Relaxed surfaces of KNiCuF6 (F-43m)

Miller indices refer to the conventional cell with roughly a = 7.7 Å. A slab's termination, or an adsorbate's site, needn't be the most stable one. Unless it was free, the lattice is the bulk crystal's, which may come from another functional.

A (100) slab (3 Cu, 18 F, 3 K and 3 Ni atoms, net moment 0.8 μB), relaxed in r2SCAN+U with the first 9 atoms held:
27
Lattice="5.4796 0 0 0 5.4796 0 0 0 25.2795" pbc="T T F"
F 0 0 11.72
K 2.74 0 11.687
F 2.74 2.74 11.655
Cu 0 0 13.625
F 1.347 1.347 13.625
F 4.133 1.347 13.625
Ni 2.74 2.74 13.625
F 1.347 4.133 13.625
F 4.133 4.133 13.625
K 0 2.74 7.704
F 0 0 7.892
F 2.74 2.74 7.903
Ni 0 0 9.73
Cu 2.74 2.74 9.738
F 1.381 1.395 9.781
F 4.099 1.395 9.781
F 1.381 4.085 9.781
F 4.099 4.085 9.781
F 0 0 15.545
K 0 2.74 15.589
F 2.74 2.74 15.561
Ni 0 0 17.486
Cu 2.74 2.74 17.505
F 1.374 1.417 17.67
F 4.105 1.417 17.67
F 1.374 4.063 17.67
F 4.105 4.063 17.67

A (100) slab (6 Cu, 36 F, 6 K and 6 Ni atoms), relaxed in r2SCAN+U:
54
Lattice="7.7494 0 0 0 7.7494 0 0 0 27.2496" pbc="T T F"
K 5.812 5.812 7.688
F 3.969 3.967 7.853
F 7.655 7.657 7.853
F 5.726 0.001 9.649
F 5.898 3.874 9.649
F 0.002 5.726 9.648
F 3.873 5.898 9.648
F 3.902 1.904 9.71
F 7.722 1.97 9.71
F 1.904 3.901 9.709
Ni 3.878 3.878 9.671
F 1.97 7.723 9.709
Ni 7.746 7.746 9.671
Cu 3.835 0.04 9.838
Cu 0.04 3.835 9.838
F 3.882 3.885 11.633
F 7.742 7.739 11.633
K 5.812 1.937 11.658
F 7.741 3.887 11.722
K 1.937 5.812 11.659
F 3.883 7.737 11.722
F 1.903 0 13.625
Ni 3.874 0 13.625
F 5.845 0 13.625
Cu 7.748 0 13.625
F 0.001 1.904 13.617
F 3.873 1.971 13.617
Ni 0 3.875 13.625
F 1.971 3.875 13.625
Cu 3.876 3.875 13.625
F 5.779 3.875 13.625
F 0.001 5.845 13.632
F 3.873 5.779 13.632
F 3.883 0.012 15.527
F 7.741 3.862 15.527
F 7.742 0.01 15.617
K 1.937 1.937 15.59
F 3.882 3.865 15.617
K 5.812 5.812 15.592
Cu 0.04 3.914 17.412
Cu 3.835 7.71 17.412
F 1.97 0.026 17.541
F 1.904 3.848 17.541
F 3.902 5.845 17.539
F 7.722 5.779 17.539
Ni 7.746 0.003 17.578
F 3.873 1.851 17.602
F 0.002 2.024 17.602
Ni 3.878 3.872 17.578
F 5.898 3.876 17.6
F 5.726 7.748 17.6
F 7.655 0.092 19.396
F 3.969 3.782 19.396
K 5.812 1.937 19.561

A (110) slab (4 Cu, 24 F, 4 K and 4 Ni atoms), relaxed in r2SCAN+U:
36
Lattice="5.4796 0 0 0 7.7494 0 0 0 26.5656" pbc="T T F"
F 1.209 3.906 7.902
F 1.251 7.723 7.893
K 2.649 5.833 8.854
F 5.315 5.805 9.093
Ni 0.062 0.017 9.249
F 5.479 1.95 9.275
Cu 0.065 3.86 9.264
F 4.024 0.013 10.429
F 4.011 3.858 10.352
F 1.298 3.975 10.671
F 1.364 7.66 10.688
K 0.068 1.927 11.944
F 2.785 1.899 11.893
Ni 2.805 3.88 11.911
F 2.839 5.838 11.914
Cu 2.804 7.733 11.913
F 4.288 3.878 13.207
F 4.245 7.734 13.167
F 1.548 0.003 13.358
F 1.505 3.86 13.399
K 2.807 5.802 14.621
Ni 0.065 0.005 14.654
F 0.099 1.963 14.652
Cu 0.064 3.859 14.652
F 0.045 5.774 14.673
F 4.037 0.101 15.894
F 4.104 3.785 15.878
F 1.285 3.888 16.136
F 1.271 7.732 16.213
Ni 2.802 3.892 17.317
F 2.739 5.825 17.29
Cu 2.805 7.735 17.302
F 2.576 1.93 17.473
K 5.389 1.958 17.711
F 3.949 0.031 18.663
F 3.991 3.848 18.673

A (311) slab (5 Cu, 30 F, 5 K and 5 Ni atoms, net moment 1.2 μB), relaxed in r2SCAN+U with the first 14 atoms held:
45
Lattice="5.4796 0 0 -2.7398 9.0869 0 0 0 27.2426" pbc="T T F"
Ni 2.74 0.826 11.859
F 2.74 6.623 12.414
F 1.347 2.086 12.453
F 4.133 2.086 12.453
Cu 0 3.304 13.027
K 0 0 13.611
F -1.347 4.523 13.602
F 1.347 4.523 13.602
F 0 9.073 13.641
Ni 2.74 5.783 14.196
F 0 2.492 14.75
F -1.347 7.043 14.79
F 1.347 7.043 14.79
Cu 0 8.261 15.364
F 2.131 1.376 7.383
Cu 2.713 2.68 8.419
F 1.241 3.877 8.642
K -0.05 8.394 8.825
F 3.97 3.957 8.852
F 2.698 8.243 8.994
Ni -0.019 4.967 9.588
F 1.402 6.205 10.033
F 2.811 1.693 10.076
F -1.339 6.296 10.076
Cu 2.727 7.469 10.664
F -1.416 8.698 11.245
F 0.006 4.077 11.289
K 2.736 4.162 11.321
F 1.348 8.629 11.257
F 1.398 0.387 15.93
F 4.082 0.388 15.929
K 0 4.924 15.88
F 2.74 4.963 15.983
Ni 0 1.631 16.532
F 1.386 2.916 17.08
F 4.094 2.916 17.079
F 0.001 7.481 17.133
Cu 2.74 4.082 17.696
F -0.001 0.849 18.193
F -1.39 5.367 18.272
F 1.391 5.367 18.273
K 2.738 0.883 18.617
Ni 0 6.471 18.722
F 2.74 3.328 19.337
F -0.006 7.679 20.003

A (211) slab (7 Cu, 42 F, 7 K and 7 Ni atoms, net moment 2.7 μB), relaxed in r2SCAN+U with the first 23 atoms held:
63
Lattice="5.4796 0 0 0 13.4223 0 0 0 26.6328" pbc="T T F"
Ni 2.74 0 11.721
F 0 3.337 11.748
K 2.74 3.356 11.721
Cu 2.74 6.711 11.721
F 0 10.086 11.694
F 1.347 1.137 12.525
F 4.133 1.137 12.525
F 1.393 7.811 12.499
F 4.087 7.811 12.499
Cu 0 2.237 13.303
F 2.74 5.612 13.276
Ni 0 8.948 13.303
K 0 12.304 13.303
F 2.74 12.285 13.33
F 1.347 3.337 14.081
F 4.133 3.337 14.081
F 1.393 10.086 14.107
F 4.087 10.086 14.107
F 0 1.137 14.858
Ni 2.74 4.474 14.885
F 0 7.811 14.912
K 2.74 7.83 14.885
Cu 2.74 11.185 14.885
F 2.191 1.258 7.329
K 2.821 12.343 8.143
F 0.018 5.456 8.604
F 0.086 12.266 8.556
Cu 2.747 2.281 8.664
F 4.48 9.956 9.228
F 1.296 3.246 9.39
F 3.988 3.364 9.43
F 1.752 10.269 9.571
K 0.206 7.665 9.706
F 2.924 0.91 9.997
Ni 5.474 4.451 10.128
Cu 0.148 11.242 10.066
F 2.856 8.024 10.311
Ni 3.249 9.876 10.713
F 1.445 5.628 10.876
F 4.129 5.66 10.915
F 3.811 11.826 10.878
F 1.212 12.435 11.002
F 1.346 5.623 15.647
F 1.399 12.284 15.629
F 4.084 12.275 15.642
F 4.118 5.637 15.656
F 2.745 3.406 16.417
Cu 5.476 6.681 16.476
F 2.722 10.119 16.487
Ni 0.008 13.392 16.451
K 0.005 3.419 16.772
F 1.363 7.816 17.206
F 4.143 7.852 17.221
F 1.481 1.07 17.261
F 4.026 1.072 17.275
Ni 2.734 8.833 17.932
F 5.473 5.67 17.961
F 0.025 12.331 17.964
Cu 2.747 2.102 18.05
K 2.778 12.219 18.289
F 1.516 2.91 18.944
F 3.971 2.916 18.947
F 2.966 9.893 19.344
